Relaxed surfaces of GaCrO3 (C2/m)

Miller indices refer to the conventional cell with roughly a = 12.2 Å, b = 3.0 Å, c = 5.8 Å, beta = 103.8°. A slab's termination, or an adsorbate's site, needn't be the most stable one. Unless it was free, the lattice is the bulk crystal's, which may come from another functional.

A (100) slab (4 Cr, 4 Ga and 12 O atoms), relaxed in r2SCAN:
20
Lattice="3.0417 0 0 0 5.8 0 0 0 24.3722" pbc="T T F"
O 0 0.229 7.202
O 0 2.763 7.216
Cr 1.521 1.495 7.398
Ga 0 4.401 8.086
O 1.521 4.405 9.141
O 1.521 1.477 9.299
Ga 0 1.547 10.321
Cr 1.521 4.386 11.097
O 0 3.144 11.2
O 0 5.738 11.26
O 1.521 4.533 13.112
O 1.521 1.326 13.172
Cr 0 0.085 13.275
Ga 1.521 2.923 14.051
O 0 2.993 15.073
O 0 0.066 15.231
Ga 1.521 0.07 16.286
Cr 0 2.975 16.974
O 1.521 1.708 17.156
O 1.521 4.242 17.171

A (20-1) slab (6 Cr, 6 Ga and 18 O atoms), relaxed in r2SCAN:
30
Lattice="3.0417 0 0 1.5209 7.4039 0 0 0 27.1841" pbc="T T F"
O 3.042 4.991 7.207
Ga 1.521 4.159 7.724
O 1.521 7.359 7.881
O 1.521 2.389 8.023
Cr 3.042 6.456 8.623
Cr 3.042 1.537 8.936
O 1.521 5.303 9.445
O 1.521 0.571 9.96
O 3.042 3.065 10.235
Ga 1.521 3.947 10.71
Ga 1.521 0.519 11.81
O 3.042 1.357 12.418
O 3.042 6.217 12.512
O 1.521 3.854 12.575
Cr 3.042 2.934 13.59
Cr 1.521 5.572 13.594
O 3.042 4.653 14.609
O 1.521 2.29 14.672
O 1.521 7.149 14.766
Ga 1.521 0.584 15.374
Ga 3.042 4.56 16.474
O 1.521 5.442 16.949
O 1.521 0.532 17.224
O 3.042 3.204 17.739
Cr 1.521 6.97 18.248
Cr 1.521 2.05 18.561
O 3.042 6.118 19.161
O 3.042 1.147 19.303
Ga 3.042 4.348 19.46
O 1.521 3.516 19.977

A (40-1) slab (8 Cr, 8 Ga and 24 O atoms), relaxed in r2SCAN:
40
Lattice="3.0417 0 0 1.5209 11.7982 0 0 0 26.3745" pbc="T T F"
O 1.521 5.606 7.341
O 3.042 8.331 7.608
Ga 1.521 7.371 7.787
Cr 3.042 4.51 8.03
O 1.521 3.347 8.468
O 1.521 10.287 9.15
Cr 3.042 9.187 9.497
O 3.042 5.485 9.645
O 1.521 7.789 9.8
O 1.521 0.641 10.144
Ga 1.521 2.443 10.089
Ga 1.521 6.086 10.487
Cr 1.521 11.366 10.736
O 3.042 3.028 10.973
O 3.042 10.069 11.302
O 1.521 5.22 12.103
O 3.042 0.54 12.524
Cr 3.042 3.957 12.671
O 3.042 7.436 12.941
Ga 3.042 9.304 13.005
Ga 1.521 1.084 13.369
O 1.521 2.952 13.433
Cr 1.521 6.431 13.704
O 1.521 9.848 13.851
O 3.042 5.168 14.272
O 1.521 0.319 15.072
O 1.521 7.36 15.402
Cr 1.521 10.821 15.639
Ga 3.042 4.302 15.888
O 3.042 9.747 16.231
Ga 3.042 7.945 16.286
O 3.042 2.599 16.575
O 1.521 4.903 16.73
Cr 1.521 1.201 16.877
O 3.042 0.101 17.224
O 3.042 7.04 17.907
Cr 1.521 5.878 18.345
Ga 3.042 3.017 18.588
O 1.521 2.057 18.767
O 3.042 4.781 19.034
